Relaxed structures: Fm-3m Ag(111) on P-43m Cu3VS4(110)

11 cells of Ag(111) on 2 of Cu3VS4(110), with [2-31] along [1-10]; the film is strained by +4.1% and −2.4% in the plane and −0.4% along its normal. The learned potential PET-MAD placed the film on the substrate, for up to three pairs of terminations. DFT then relaxed up to 6 Å on each side of the interface, with the rest of the substrate held and the rest of the film rigid, and the same atoms of each slab alone.

The strained slab of Fm-3m Ag(111) alone (Ag55), relaxed in r2SCAN+rVV10:
55
Lattice="0 7.5549 0 -10.6843 0 0 0 0 22.4" pbc="T T F"
Ag -3.632 0.072 6.539
Ag -0.717 0.762 6.542
Ag -8.488 1.447 6.54
Ag -5.574 2.136 6.54
Ag -2.661 2.821 6.539
Ag -10.429 3.508 6.54
Ag -7.517 4.196 6.538
Ag -4.603 4.882 6.539
Ag -1.687 5.568 6.54
Ag -9.46 6.256 6.54
Ag -6.545 6.941 6.54
Ag -5.266 0.46 8.88
Ag -2.354 1.146 8.879
Ag -10.123 1.833 8.881
Ag -7.209 2.521 8.879
Ag -4.296 3.207 8.88
Ag -1.382 3.893 8.879
Ag -9.152 4.581 8.879
Ag -6.238 5.267 8.878
Ag -3.323 5.954 8.879
Ag -0.41 6.642 8.88
Ag -8.18 7.328 8.88
Ag -9.82 0.155 11.205
Ag -6.906 0.842 11.205
Ag -3.992 1.529 11.205
Ag -1.078 2.216 11.205
Ag -8.848 2.902 11.205
Ag -5.935 3.589 11.205
Ag -3.021 4.276 11.205
Ag -0.107 4.963 11.205
Ag -7.877 5.65 11.205
Ag -4.963 6.336 11.205
Ag -2.049 7.023 11.205
Ag -0.773 0.53 13.524
Ag -8.544 1.217 13.524
Ag -5.63 1.904 13.524
Ag -2.716 2.591 13.524
Ag -10.486 3.277 13.524
Ag -7.573 3.964 13.524
Ag -4.659 4.651 13.524
Ag -1.745 5.338 13.524
Ag -9.515 6.025 13.524
Ag -6.601 6.711 13.524
Ag -3.687 7.398 13.524
Ag -5.328 0.229 15.862
Ag -2.414 0.916 15.862
Ag -10.184 1.603 15.862
Ag -7.27 2.29 15.862
Ag -4.356 2.976 15.862
Ag -1.442 3.663 15.862
Ag -9.213 4.35 15.862
Ag -6.299 5.037 15.862
Ag -3.385 5.724 15.862
Ag -0.471 6.41 15.862
Ag -8.242 7.097 15.862
